Relaxed structures from a DFT study of interstitial H near the interface of SiO2 on Si(001) under 1.5% biaxial tension

They can include metastable forms and reference structures, such as a clean host or a free molecule. Learned potentials proposed many of the starting structures, and made any amorphous part.

A periodic cell (H13O138Si266, charge +1), relaxed in HSE06:
417
Lattice="11.0519 11.0519 0 -11.0519 11.0519 0 0.5807 0.1501 29.684" pbc="T T T"
O -8.195 8.317 0.176
O 2.863 8.315 0.184
O -2.595 2.743 0.283
O -2.61 13.799 0.288
Si 1.703 7.215 0.631
Si -7.07 9.447 0.644
Si 1.699 18.267 0.622
Si -1.749 9.25 0.742
Si 3.986 9.446 0.654
Si -9.725 12.319 0.719
Si 1.322 12.334 0.728
Si -6.583 15.239 0.672
Si 4.467 15.237 0.659
Si -1.747 20.305 0.743
Si -3.457 7.499 0.786
Si -3.696 12.653 0.785
Si 7.365 12.656 0.787
Si -3.458 18.555 0.794
Si -1.473 3.814 0.862
Si -1.491 14.874 0.867
Si 2.886 5.517 1.87
Si -5.376 8.332 1.928
Si 5.676 8.334 1.94
Si 2.882 16.566 1.86
Si -2.595 5.596 1.971
Si 0.098 8.333 1.968
Si -8.186 11.06 1.989
Si 2.867 11.068 1.986
Si -2.606 16.651 1.983
Si 0.097 19.382 1.966
Si -2.622 11.012 2.077
Si 8.434 11.014 2.08
Si -5.296 13.857 2.06
Si 5.763 13.867 2.054
Si 0.073 2.642 2.158
Si 0.064 13.707 2.16
Si -6.748 6.877 3.25
Si 1.523 4.143 3.295
Si 4.305 6.879 3.26
Si -9.578 9.699 3.344
Si 1.476 9.704 3.343
Si -6.76 12.448 3.312
Si 4.297 12.455 3.307
Si 1.52 15.201 3.295
Si -3.966 4.229 3.381
Si -1.181 6.887 3.354
Si -4.096 9.713 3.375
Si 6.959 9.717 3.381
Si -3.976 15.278 3.386
Si -1.183 17.94 3.357
Si -1.265 12.34 3.485
Si 9.792 12.338 3.488
Si -8.148 8.274 4.611
Si -2.641 8.29 4.647
Si 2.902 8.278 4.614
Si -2.624 2.778 4.713
Si 0.176 5.509 4.695
Si -5.402 5.555 4.691
Si -5.425 11.089 4.723
Si 5.627 11.094 4.724
Si -8.147 13.828 4.657
Si -2.628 13.829 4.714
Si 2.905 13.831 4.654
Si -5.406 16.605 4.7
Si 0.175 16.564 4.698
Si -2.64 19.343 4.651
Si 0.144 11.014 4.78
Si 0.145 22.062 4.783
Si -1.218 4.135 6.037
Si -4.01 6.928 6.024
Si 1.549 6.908 6.012
Si -6.803 9.664 6.008
Si 4.249 9.667 6.008
Si -9.524 12.446 6.035
Si 1.528 12.448 6.032
Si -4.025 12.462 6.049
Si 7.029 12.466 6.049
Si -6.777 15.207 6.024
Si -1.219 15.187 6.037
Si 4.278 15.209 6.019
Si -4.01 17.98 6.027
Si 1.55 17.96 6.013
Si -1.273 9.638 6.053
Si -1.272 20.69 6.057
Si -2.621 5.523 7.35
Si 0.146 2.757 7.392
Si 2.908 5.534 7.382
Si -5.402 8.308 7.365
Si 0.136 8.263 7.359
Si 5.649 8.31 7.366
Si -8.164 11.049 7.366
Si -2.639 11.059 7.38
Si 2.887 11.051 7.365
Si 8.413 11.061 7.381
Si -5.399 13.837 7.378
Si 0.146 13.809 7.391
Si 5.654 13.841 7.376
Si -2.621 16.574 7.351
Si 2.911 16.587 7.381
Si 0.138 19.316 7.361
Si 1.53 4.14 8.72
Si -1.237 6.885 8.698
Si 4.288 6.922 8.729
Si -4.034 9.69 8.719
Si 1.498 9.665 8.698
Si 7.019 9.692 8.719
Si -6.782 12.444 8.688
Si -1.251 12.431 8.734
Si 4.27 12.447 8.686
Si 9.802 12.432 8.736
Si -3.999 15.206 8.711
Si 1.531 15.192 8.717
Si 7.053 15.209 8.711
Si -1.235 17.936 8.698
Si 4.289 17.974 8.73
Si 1.5 20.717 8.701
Si 0.138 5.507 10.049
Si -2.637 8.27 10.011
Si 8.417 8.271 10.01
Si -5.423 11.092 10.048
Si 5.629 11.095 10.046
Si 0.141 16.559 10.048
Si 2.882 8.308 10.061
Si 0.134 11.033 10.062
Si -8.132 13.813 10.058
Si -2.638 13.823 10.078
Si 2.92 13.815 10.058
Si 8.415 13.826 10.078
Si -5.367 16.585 10.059
Si 5.686 16.588 10.061
Si 2.885 19.36 10.063
Si 0.136 22.087 10.063
Si -1.235 4.15 11.416
Si -3.987 6.914 11.405
Si 1.521 6.878 11.386
Si 7.066 6.913 11.399
Si -1.277 9.632 11.361
Si 9.778 9.632 11.36
Si -6.803 9.73 11.395
Si 4.247 9.732 11.39
Si -9.506 12.417 11.385
Si 1.544 12.417 11.381
Si -4.068 12.468 11.414
Si 6.983 12.471 11.413
Si -6.738 15.198 11.401
Si -1.233 15.2 11.412
Si 4.314 15.2 11.401
Si 1.525 17.929 11.387
Si 8.347 11.006 12.649
Si 0.175 2.743 12.698
Si 2.949 5.527 12.732
Si 0.08 8.213 12.695
Si -5.4 8.339 12.668
Si 5.653 8.34 12.658
Si -2.709 11.001 12.654
Si 0.173 13.792 12.696
Si 2.952 16.58 12.736
Si 0.085 19.267 12.693
Si -2.609 5.534 12.781
Si -8.161 11.083 12.814
Si 2.889 11.083 12.809
Si -5.406 13.863 12.84
Si 5.648 13.868 12.839
Si -2.607 16.584 12.774
Si -1.298 12.377 13.885
Si 9.756 12.38 13.888
Si 1.583 4.112 14.048
Si 4.328 6.993 14.027
Si 1.453 9.58 13.985
Si 1.582 15.16 14.044
Si 4.33 18.041 14.039
Si 1.459 20.629 13.991
Si -4.067 9.666 14.075
Si 6.985 9.669 14.061
Si -1.243 6.89 14.169
Si -6.787 12.485 14.227
Si 4.259 12.492 14.219
Si -3.976 15.262 14.177
Si 7.07 15.267 14.185
Si -1.237 17.937 14.159
Si -0.019 10.914 15.213
Si 11.039 10.917 15.212
Si -2.528 13.755 15.333
Si 8.523 13.758 15.332
Si 0.223 5.453 15.404
Si 2.852 8.28 15.358
Si 8.379 8.321 15.433
Si 0.225 16.503 15.399
Si 2.857 19.333 15.369
Si -5.231 5.833 15.477
Si 5.819 5.829 15.459
Si -2.687 8.312 15.454
Si -5.378 11.062 15.496
Si 5.679 11.072 15.477
Si 3.076 3.027 15.58
Si 3.072 14.08 15.582
O 1.042 0.887 15.939
O 1.037 11.939 15.935
Si -0.783 3.687 16.58
Si -0.783 14.74 16.577
Si 4.253 4.707 16.683
Si 1.803 6.637 16.709
Si -6.951 9.748 16.698
Si 4.094 9.763 16.668
Si -1.544 9.901 16.697
Si 9.51 9.905 16.693
Si -3.658 12.219 16.71
Si 7.393 12.22 16.704
Si 4.249 15.757 16.688
Si 1.8 17.688 16.709
Si 0.828 2.045 17.047
O 2.341 2.643 17.049
Si -4.045 7.219 17.046
Si 7.009 7.229 17.011
Si 0.823 13.092 17.049
O 2.337 13.688 17.047
O 3.041 5.688 17.244
O -2.584 11.075 17.226
O 8.46 11.069 17.221
O 3.031 16.733 17.243
H -7.849 10.673 17.446
H 3.21 10.675 17.448
H -1.203 4.077 17.942
O -5.964 15.129 17.943
H -1.208 15.143 17.935
O 5.076 15.109 17.939
O 1.026 7.275 17.999
O -0.933 9.103 18.001
O -4.181 13.128 17.973
O 6.856 13.109 17.969
O 1.002 18.317 17.99
O -0.944 20.156 18.001
Si 5.5 8.663 18.124
Si -5.56 8.642 18.175
O 0.346 1.278 18.389
O 0.334 12.319 18.383
Si -4.647 14.52 18.645
Si 6.393 14.505 18.646
O -3.428 4.525 18.681
O -1.401 6.547 18.739
Si -0.328 7.777 18.72
O -3.423 15.603 18.702
Si -0.326 18.844 18.732
O -1.421 17.626 18.796
Si -2.975 6.09 18.909
Si -2.99 17.172 18.883
O -4.942 9.927 19.021
O 6.099 9.917 19.022
O -6.148 7.625 19.332
O 4.887 7.625 19.29
Si 0.087 1.228 19.97
Si 0.071 12.273 19.966
O 5.931 14.154 20.141
O 0.107 8.244 20.213
O -5.102 14.193 20.151
O 0.122 19.321 20.212
O -1.523 12.205 20.314
O 9.548 12.22 20.325
O -3.228 6.355 20.507
Si -5.249 10.505 20.504
Si 5.834 10.514 20.503
O -10.316 10.904 20.549
O 0.712 10.883 20.535
O -6.209 11.808 20.547
O -3.336 17.474 20.49
O 0.759 2.57 20.559
O 4.846 11.778 20.598
O 0.739 13.608 20.555
O 3.35 13.906 20.803
O -7.673 13.964 20.789
Si -6.358 7.772 20.935
Si 4.631 7.817 20.851
Si -6.196 13.36 20.987
Si 4.841 13.354 21.012
O -3.839 10.98 21.116
O 7.246 10.961 21.105
O 1.762 16.004 21.131
O 3.148 7.329 21.241
Si 0.043 9.548 21.169
Si 0.074 20.614 21.182
O 1.776 4.941 21.25
O -6.009 9.319 21.321
O 5.12 9.268 21.333
O 3.17 18.373 21.253
Si 1.924 3.3 21.384
Si -2.294 11.276 21.407
Si 8.785 11.286 21.418
Si 1.902 14.382 21.362
O -1.516 9.86 21.481
O 9.564 9.874 21.49
O 5.543 6.683 21.784
O -5.386 6.818 21.798
Si -3.913 6.182 21.969
Si -3.873 17.192 21.968
Si 2.442 17.161 22.044
Si 2.41 6.149 22.09
H 4.841 6.103 22.299
O -3.993 4.625 22.44
O -4.012 15.66 22.439
O 0.817 9.217 22.545
O -5.71 13.572 22.523
O 5.35 13.575 22.531
O 0.831 20.279 22.562
O -2.199 12.035 22.819
O 8.852 12.043 22.828
O 1.735 2.807 22.899
O 3.71 5.485 22.889
O 1.66 13.947 22.892
O 3.58 16.365 22.869
O -3.138 7.015 23.128
O 1.386 17.78 23.098
O -3.238 18.083 23.137
O 1.422 6.763 23.178
Si -4.747 14.532 23.387
Si 6.303 14.579 23.375
H 2.109 3.289 23.64
H 2.088 14.42 23.61
Si 0.707 8.125 23.725
Si 0.697 19.12 23.679
O -0.857 18.795 23.926
O -0.815 7.781 24.04
O -3.726 13.62 24.223
O 7.321 13.643 24.217
Si -2.815 12.267 24.281
Si 8.222 12.299 24.282
O -5.658 15.389 24.421
O 5.393 15.4 24.429
Si 4.016 16.231 24.405
Si 4.037 5.187 24.481
Si -2.286 7.31 24.472
Si -2.297 18.371 24.459
O -3.695 10.957 24.696
O 7.349 10.976 24.7
O 2.769 4.347 25.015
O 1.443 8.65 25.044
O 4.206 17.696 25.041
O 4.24 6.633 25.125
O 2.796 15.383 25.068
O 1.356 19.605 25.058
O -2.155 5.919 25.304
O -1.563 12.551 25.261
O 9.476 12.566 25.267
O -2.187 16.978 25.285
O -2.914 8.513 25.38
O 8.153 8.533 25.357
H -8.214 10.578 25.413
O -5.436 8.9 25.471
O 5.634 8.9 25.482
H 2.923 10.65 25.512
Si -4.015 9.68 25.667
Si 7.052 9.7 25.669
O 0.815 2.758 25.88
O 0.82 13.801 25.896
Si -6.361 7.731 26.14
Si 2.2 20.507 26.112
Si 4.721 7.759 26.205
Si 2.25 9.516 26.154
Si 2.081 3.65 26.333
Si -0.68 2.28 26.369
Si -0.674 13.329 26.363
Si 2.101 14.682 26.351
O -1.467 3.667 26.725
O -7.682 8.478 26.724
O -1.48 14.716 26.693
Si -1.892 16.292 26.734
Si -1.9 5.241 26.755
O 3.394 8.503 26.765
O 3.231 13.747 27.023
O -7.811 13.797 26.988
O 5.456 15.221 27.144
O -5.598 15.262 27.143
O -5.512 6.867 27.236
O -4.04 10.349 27.15
O 7.036 10.34 27.161
O 1.195 21.122 27.233
O 1.658 4.854 27.301
O 5.574 6.902 27.294
O 1.21 10.095 27.256
O 1.672 15.866 27.346
O -0.666 17.131 27.411
O -0.428 1.171 27.534
O -0.689 6.084 27.461
O -0.445 12.227 27.542
O -5.609 12.539 27.486
O 5.448 12.51 27.488
O -3.292 5.383 27.559
O -3.273 16.442 27.559
Si -6.375 13.945 27.722
Si 4.676 13.914 27.727
Si -4.856 16.545 27.84
Si 6.17 16.53 27.811
Si 11.278 10.898 28.241
Si -4.813 11.307 28.211
Si 6.253 11.295 28.22
Si 0.617 5.59 28.296
Si 0.219 10.914 28.255
Si 0.618 16.638 28.289
O -0.892 9.887 28.853
O 10.157 9.887 28.852
O 1.449 6.78 29.008
H -3.161 7.398 29.037
O 5.213 10.346 29.023
O -5.86 10.368 29.018
O 1.436 17.837 29.003
H -3.162 18.453 29.046
O -3.73 12.016 29.171
O 7.334 12.01 29.178
O 0.07 4.494 29.335
O 4.482 14.245 29.3
O -6.586 14.275 29.289
O 0.024 15.572 29.333
H 2.48 2.323 29.405
H 2.472 13.39 29.412
O -5.121 16.445 29.435
O 5.898 16.455 29.411
O -10.013 11.368 29.55
O 1.021 11.387 29.568

A periodic cell (H13O138Si266, net moment 1 μB), relaxed in HSE06:
417
Lattice="11.0519 11.0519 0 -11.0519 11.0519 0 0.5807 0.1501 29.684" pbc="T T T"
O -8.187 8.311 0.189
O 2.861 8.311 0.192
O -2.601 2.741 0.294
O -2.601 13.792 0.293
Si 1.703 7.209 0.632
Si 1.707 18.26 0.63
Si -1.744 9.247 0.744
Si -7.063 9.442 0.652
Si 3.985 9.442 0.657
Si -9.728 12.326 0.72
Si 1.324 12.323 0.723
Si -6.58 15.231 0.662
Si 4.473 15.232 0.655
Si -1.742 20.302 0.739
Si -3.455 7.497 0.792
Si -3.69 12.647 0.786
Si 7.362 12.65 0.791
Si -3.455 18.551 0.79
Si -1.482 3.814 0.872
Si -1.482 14.864 0.875
Si 2.887 5.508 1.866
Si -5.374 8.327 1.938
Si 5.679 8.328 1.937
Si 2.889 16.559 1.864
Si -2.601 5.594 1.981
Si 0.1 8.327 1.972
Si -8.185 11.062 1.985
Si 2.865 11.062 1.991
Si -2.601 16.647 1.98
Si 0.101 19.379 1.967
Si -2.619 11.008 2.081
Si 8.435 11.008 2.08
Si -5.29 13.858 2.058
Si 5.761 13.861 2.058
Si 0.068 2.642 2.163
Si 0.067 13.691 2.166
Si 1.522 4.141 3.296
Si -6.746 6.871 3.256
Si 4.305 6.872 3.256
Si -9.576 9.698 3.343
Si 1.475 9.698 3.347
Si -6.758 12.448 3.309
Si 4.294 12.45 3.31
Si 1.523 15.192 3.295
Si -3.971 4.225 3.387
Si -1.182 6.885 3.359
Si -4.093 9.711 3.381
Si 6.96 9.711 3.38
Si -3.971 15.276 3.386
Si -1.182 17.937 3.357
Si -1.264 12.333 3.492
Si 9.789 12.334 3.491
Si -8.148 8.273 4.612
Si 2.904 8.273 4.614
Si -2.626 2.774 4.716
Si 0.177 5.507 4.698
Si -5.404 5.55 4.699
Si -2.64 8.288 4.652
Si -5.426 11.089 4.724
Si 5.627 11.09 4.723
Si -8.147 13.826 4.657
Si -2.626 13.826 4.716
Si 2.905 13.827 4.657
Si -5.404 16.602 4.698
Si 0.177 16.559 4.696
Si -2.64 19.34 4.651
Si 0.144 11.008 4.786
Si 0.146 22.06 4.784
Si -1.218 4.133 6.038
Si -4.011 6.926 6.028
Si 1.55 6.905 6.014
Si -6.803 9.663 6.008
Si 4.25 9.663 6.008
Si -9.523 12.444 6.035
Si 1.528 12.445 6.035
Si -6.776 15.205 6.023
Si -1.218 15.185 6.038
Si 4.276 15.205 6.024
Si -4.01 17.977 6.027
Si 1.55 17.958 6.012
Si -1.273 9.635 6.059
Si -4.025 12.462 6.05
Si 7.027 12.462 6.05
Si -1.272 20.687 6.057
Si 0.146 2.755 7.393
Si -2.621 5.521 7.352
Si 2.909 5.533 7.383
Si -5.403 8.307 7.366
Si 0.137 8.261 7.362
Si 5.65 8.307 7.366
Si -8.164 11.047 7.365
Si 2.888 11.048 7.366
Si -2.64 11.059 7.382
Si 8.413 11.059 7.381
Si -5.399 13.837 7.378
Si 0.146 13.807 7.393
Si 5.653 13.837 7.379
Si -2.621 16.573 7.351
Si 2.909 16.585 7.382
Si 0.138 19.313 7.361
Si 1.53 4.138 8.719
Si -1.237 6.883 8.7
Si 4.288 6.921 8.73
Si -4.035 9.69 8.72
Si 1.499 9.664 8.7
Si 7.018 9.69 8.72
Si -6.783 12.444 8.688
Si -1.252 12.431 8.736
Si 4.269 12.444 8.688
Si 9.801 12.43 8.736
Si -3.999 15.206 8.712
Si 1.53 15.191 8.719
Si 7.053 15.206 8.712
Si -1.236 17.936 8.699
Si 4.287 17.973 8.73
Si 1.499 20.716 8.7
Si 0.139 5.506 10.049
Si -2.637 8.27 10.01
Si 8.416 8.27 10.011
Si -5.424 11.094 10.047
Si 5.629 11.094 10.047
Si 0.139 16.559 10.05
Si 2.883 8.307 10.062
Si 0.134 11.034 10.062
Si -8.133 13.813 10.059
Si -2.638 13.824 10.079
Si 2.919 13.814 10.059
Si 8.414 13.824 10.079
Si -5.367 16.586 10.061
Si 5.685 16.586 10.061
Si 2.883 19.36 10.062
Si 0.134 22.085 10.063
Si -1.236 4.15 11.414
Si 4.313 4.146 11.401
Si -3.987 6.914 11.403
Si 1.521 6.878 11.387
Si 7.066 6.914 11.402
Si -1.278 9.633 11.36
Si 9.776 9.632 11.361
Si -6.805 9.732 11.393
Si 4.247 9.731 11.392
Si -9.509 12.417 11.384
Si 1.543 12.418 11.383
Si -4.07 12.47 11.414
Si 6.982 12.47 11.414
Si -1.236 15.202 11.413
Si 4.313 15.199 11.402
Si 1.522 17.93 11.388
Si 0.171 2.743 12.697
Si 2.951 5.527 12.732
Si 0.079 8.214 12.693
Si -5.4 8.341 12.662
Si 5.652 8.341 12.661
Si -2.709 11.004 12.652
Si 8.343 11.004 12.652
Si 0.172 13.795 12.697
Si 2.951 16.581 12.735
Si 0.082 19.267 12.695
Si -2.61 5.534 12.779
Si -8.163 11.084 12.811
Si 2.889 11.084 12.81
Si -5.406 13.866 12.841
Si 5.646 13.867 12.841
Si -2.609 16.586 12.778
Si -1.3 12.381 13.885
Si 9.751 12.381 13.887
Si 1.579 4.113 14.043
Si 4.331 6.99 14.03
Si 1.454 9.579 13.983
Si 1.579 15.166 14.044
Si 4.33 18.045 14.033
Si 1.456 20.632 13.988
Si -4.068 9.669 14.07
Si 6.983 9.669 14.069
Si -1.244 6.892 14.165
Si -6.791 12.487 14.224
Si 4.261 12.488 14.222
Si -3.982 15.268 14.182
Si 7.069 15.27 14.184
Si -1.242 17.943 14.165
Si -0.018 10.918 15.208
Si 11.034 10.917 15.21
Si -2.532 13.758 15.332
Si 8.518 13.758 15.334
Si 0.221 5.456 15.399
Si -2.687 8.316 15.448
Si 2.854 8.281 15.353
Si 8.366 8.315 15.444
Si 0.222 16.509 15.402
Si 2.858 19.336 15.362
Si -5.228 5.842 15.472
Si 5.823 5.838 15.469
Si -5.379 11.064 15.488
Si 5.672 11.065 15.487
Si 3.071 3.03 15.576
Si 3.072 14.082 15.575
O 1.036 0.889 15.935
O 1.039 11.942 15.928
Si -0.784 3.691 16.574
Si -0.783 14.741 16.575
Si 4.252 4.708 16.678
Si 1.803 6.641 16.703
Si 4.094 9.748 16.68
Si -6.954 9.754 16.691
Si -1.544 9.905 16.69
Si 9.506 9.903 16.689
Si -3.664 12.22 16.707
Si 7.387 12.22 16.71
Si 4.252 15.761 16.676
Si 1.804 17.694 16.707
Si 0.821 2.046 17.045
O 2.336 2.643 17.041
Si -4.047 7.232 17.045
Si 7.008 7.227 17.037
Si 0.824 13.095 17.043
O 2.338 13.693 17.04
O 3.035 5.685 17.23
O -2.587 11.076 17.214
O 8.464 11.075 17.215
O 3.035 16.736 17.233
H -7.857 10.682 17.427
H 3.195 10.673 17.426
H -1.201 4.086 17.934
O -5.971 15.112 17.924
H -1.202 15.134 17.935
O 5.085 15.111 17.918
O 1.022 7.285 17.982
O -0.933 9.11 17.989
O -4.193 13.117 17.968
O 6.862 13.118 17.973
O 1.022 18.336 17.987
O -0.935 20.158 17.988
Si -5.562 8.659 18.176
Si 5.488 8.652 18.157
O 0.324 1.286 18.381
O 0.329 12.328 18.376
Si -4.654 14.516 18.64
Si 6.403 14.521 18.638
O -3.418 4.54 18.653
O -1.399 6.563 18.735
Si -0.322 7.79 18.719
O -3.423 15.587 18.657
O -1.401 17.61 18.73
Si -0.326 18.839 18.719
Si -2.969 6.102 18.906
Si -2.971 17.149 18.903
O -4.95 9.946 19.015
O 6.089 9.951 18.985
O -6.147 7.638 19.329
O 4.915 7.627 19.315
Si 0.067 1.245 19.968
Si 0.076 12.295 19.964
O -5.115 14.192 20.139
O 5.94 14.211 20.139
O 0.114 8.268 20.201
O 0.101 19.317 20.204
O -1.517 12.235 20.319
O 9.526 12.243 20.321
O 0.745 2.58 20.546
O -3.229 6.352 20.503
Si -5.248 10.528 20.503
Si 5.784 10.543 20.467
O -10.349 10.906 20.53
O 0.717 10.909 20.533
O 4.828 11.841 20.525
O 0.754 13.636 20.531
O -3.229 17.403 20.5
O -6.215 11.819 20.553
O -7.698 13.951 20.784
O 3.359 13.975 20.795
Si -6.352 7.786 20.934
Si 4.697 7.789 20.916
Si -6.213 13.379 20.994
Si 4.842 13.394 20.99
O 1.759 4.976 21.144
O -3.833 11 21.101
O 7.203 11.009 21.063
O 1.748 16.041 21.135
O 3.179 7.331 21.238
Si 0.051 9.568 21.164
Si 0.034 20.62 21.162
O -5.991 9.328 21.32
O 5.018 9.348 21.273
O 3.175 18.396 21.254
Si 1.906 3.352 21.356
O 9.52 9.88 21.444
Si -2.289 11.294 21.403
Si 8.743 11.297 21.393
Si 1.901 14.418 21.351
O -1.514 9.876 21.454
O -5.386 6.818 21.79
O 5.679 6.855 21.79
Si 2.45 6.132 22.048
Si -3.913 6.183 21.967
Si -3.912 17.236 21.964
Si 2.437 17.192 22.048
O -3.991 4.629 22.443
O -4.013 15.68 22.428
O 0.806 9.244 22.547
O -5.715 13.585 22.52
O 5.353 13.582 22.515
O 0.786 20.303 22.547
O -2.194 12.03 22.825
O 8.82 12.022 22.822
O 1.676 2.899 22.883
O 3.594 5.341 22.873
O 1.655 13.966 22.876
O 3.572 16.388 22.873
O 1.408 6.763 23.105
O -3.146 7.019 23.127
H 6.729 9.233 23.056
O 1.392 17.821 23.102
O -3.124 18.039 23.131
Si -4.755 14.576 23.368
Si 6.303 14.577 23.371
H 2.097 3.376 23.603
H 2.078 14.436 23.599
Si 0.718 8.104 23.686
Si 0.712 19.164 23.689
O -0.811 7.772 24.012
O -0.813 18.836 24.038
O -3.734 13.636 24.201
O 7.316 13.643 24.218
Si -2.829 12.291 24.274
Si 8.223 12.299 24.284
Si 4.025 5.189 24.408
O -5.658 15.396 24.432
O 5.384 15.397 24.422
Si 4.014 16.237 24.404
Si -2.275 7.314 24.46
Si -2.273 18.358 24.472
O -3.7 10.973 24.705
O 7.362 10.992 24.758
O 1.434 8.619 25.026
O 1.447 19.683 25.018
O 2.799 4.345 25.066
O 4.224 6.646 25.061
O 2.792 15.389 25.067
O 4.212 17.695 25.056
O 9.497 12.582 25.241
O -2.157 5.926 25.304
O -1.577 12.57 25.262
O -2.151 16.97 25.314
O -2.897 8.522 25.368
O 8.143 8.508 25.381
O -5.42 8.896 25.472
O 5.621 8.909 25.505
H -8.137 10.638 25.498
H 2.91 10.622 25.5
Si -4 9.684 25.661
Si 7.052 9.682 25.681
O 0.83 2.753 25.896
O 0.823 13.795 25.898
Si -6.344 7.732 26.147
Si -8.802 9.493 26.128
Si 2.241 9.481 26.134
Si 4.704 7.732 26.164
Si 2.106 3.639 26.347
Si 2.102 14.68 26.347
Si -0.667 2.282 26.357
Si -0.675 13.326 26.365
O -1.461 3.665 26.721
Si -1.888 5.24 26.746
O -7.657 8.486 26.743
O -1.462 14.712 26.732
O 3.381 8.472 26.754
Si -1.887 16.287 26.757
O -7.813 13.76 27.021
O 3.239 13.75 27.018
O 5.472 15.216 27.145
O -5.496 6.864 27.241
O 1.204 10.066 27.244
O -4.02 10.33 27.158
O 7.038 10.315 27.185
O -5.577 15.218 27.153
O 1.209 21.123 27.24
O 1.674 4.82 27.346
O 5.553 6.864 27.256
O 1.672 15.86 27.349
O -0.437 1.163 27.524
O -0.673 6.078 27.451
O -0.439 12.211 27.533
O -5.603 12.507 27.491
O 5.454 12.504 27.488
O -0.671 17.125 27.46
O -3.276 5.381 27.566
O -3.274 16.433 27.575
Si -6.367 13.915 27.726
Si 4.685 13.91 27.721
Si -4.864 16.526 27.821
Si 6.186 16.525 27.811
Si 0.227 10.897 28.241
Si 11.282 10.902 28.235
Si -4.797 11.287 28.213
Si 6.254 11.285 28.221
Si 0.623 5.581 28.3
Si 0.627 16.627 28.304
O -0.887 9.881 28.858
O 10.168 9.885 28.853
O 1.443 6.779 29.016
H -3.162 7.393 29.045
O -5.838 10.347 29.028
O 5.203 10.354 29.034
O 1.451 17.827 29.012
H -3.163 18.448 29.044
O -3.719 12.003 29.177
O 7.328 12.005 29.186
O -6.566 14.244 29.3
O 4.487 14.242 29.295
H 2.479 2.343 29.42
O 0.053 4.507 29.352
H 2.479 13.39 29.421
O 0.059 15.557 29.36
O -5.14 16.447 29.422
O 5.909 16.448 29.412
O -10.015 11.382 29.546
O 1.037 11.376 29.551
